Relaxed crystal structures

Cu2ZnSiTe4 (Pmm2), relaxed in r2SCAN+rVV10:
{"group": "Pmm2", "cell": {"a": 4.238, "b": 8.406, "c": 5.905}, "sites": [["Si", "1a", 0, 0, 0], ["Zn", "1b", 0, 0.5, 0.0389], ["Cu", "2h", 0.5, 0.2455, 0.5179], ["Te", "1c", 0.5, 0, 0.2653], ["Te", "1d", 0.5, 0.5, 0.289], ["Te", "2g", 0, 0.2471, 0.7554]]}

Cu2ZnSiTe4 (Pm), relaxed in r2SCAN+rVV10:
{"group": "Pm", "cell": {"a": 7.229, "b": 4.216, "c": 6.905, "beta": 89.92}, "sites": [["Si", "1a", 0, 0, 0], ["Cu", "1b", 0.4845, 0.5, 0.0057], ["Zn", "1a", 0.3289, 0, 0.4845], ["Cu", "1b", 0.8301, 0.5, 0.49], ["Te", "1a", -0.0147, 0, 0.3659], ["Te", "1b", 0.4998, 0.5, 0.3721], ["Te", "1a", 0.3272, 0, 0.8716], ["Te", "1b", 0.8189, 0.5, 0.861]]}

Cu2ZnSiTe4 (Amm2), relaxed in r2SCAN+rVV10:
{"group": "Amm2", "cell": {"a": 4.264, "b": 8.368, "c": 11.804}, "sites": [["Si", "2a", 0, 0, 0], ["Zn", "2a", 0, 0, 0.5163], ["Cu", "4e", 0.5, 0.2555, 0.2576], ["Te", "2b", 0.5, 0, 0.1366], ["Te", "2b", 0.5, 0, 0.6345], ["Te", "4d", 0, 0.2499, 0.8765]]}

Cu2CdSiTe4 (Pmm2), relaxed in r2SCAN+rVV10:
{"group": "Pmm2", "cell": {"a": 4.312, "b": 8.618, "c": 5.971}, "sites": [["Si", "1a", 0, 0, 0], ["Cd", "1b", 0, 0.5, 0.0383], ["Cu", "2h", 0.5, 0.2372, 0.5196], ["Te", "1c", 0.5, 0, 0.2607], ["Te", "1d", 0.5, 0.5, 0.3258], ["Te", "2g", 0, 0.2351, 0.7485]]}

Cu2ZnGeTe4 (Pmm2), relaxed in r2SCAN+rVV10:
{"group": "Pmm2", "cell": {"a": 4.283, "b": 8.475, "c": 5.922}, "sites": [["Ge", "1a", 0, 0, 0], ["Zn", "1b", 0, 0.5, 0.0327], ["Cu", "2h", 0.5, 0.249, 0.5148], ["Te", "1c", 0.5, 0, 0.2769], ["Te", "1d", 0.5, 0.5, 0.2806], ["Te", "2g", 0, 0.2532, 0.7461]]}

Cu2ZnSnSe4 (Pmm2), relaxed in r2SCAN+rVV10:
{"group": "Pmm2", "cell": {"a": 4.039, "b": 8.018, "c": 5.641}, "sites": [["Sn", "1a", 0, 0, 0], ["Zn", "1b", 0, 0.5, 0.0366], ["Cu", "2h", 0.5, 0.2598, 0.5163], ["Se", "1c", 0.5, 0, 0.3], ["Se", "1d", 0.5, 0.5, 0.2701], ["Se", "2g", 0, 0.2636, 0.7441]]}

Cu2HgSiTe4 (Pmm2), relaxed in r2SCAN+rVV10:
{"group": "Pmm2", "cell": {"a": 4.318, "b": 8.598, "c": 5.978}, "sites": [["Si", "1a", 0, 0, 0], ["Hg", "1b", 0, 0.5, 0.0416], ["Cu", "2h", 0.5, 0.2368, 0.521], ["Te", "1c", 0.5, 0, 0.2593], ["Te", "1d", 0.5, 0.5, 0.3296], ["Te", "2g", 0, 0.2356, 0.7479]]}
